Relaxed crystal structures

LaScCo2C2 (P-4m2), relaxed in PBEsol:
{"group": "P-4m2", "cell": {"a": 3.562, "c": 6.842}, "sites": [["Sc", "1a", 0, 0, 0], ["La", "1d", 0, 0, 0.5], ["Co", "2f", 0.5, 0.5, 0.1974], ["C", "2g", 0, 0.5, 0.2165]]}

LaScCo2C2 (P21), relaxed in PBEsol:
{"group": "P2_1", "cell": {"a": 5.41, "b": 5.397, "c": 6.275, "beta": 120.66}, "sites": [["La", "2a", 0.1547, 0.0502, 0.0632], ["Sc", "2a", 0.8126, 0.2464, 0.4398], ["Co", "2a", 0.651, 0.776, 0.4626], ["Co", "2a", 0.4503, 0.5802, 0.0783], ["C", "2a", 0.7209, 0.8694, 0.2069], ["C", "2a", 0.399, 0.5069, 0.3512]]}
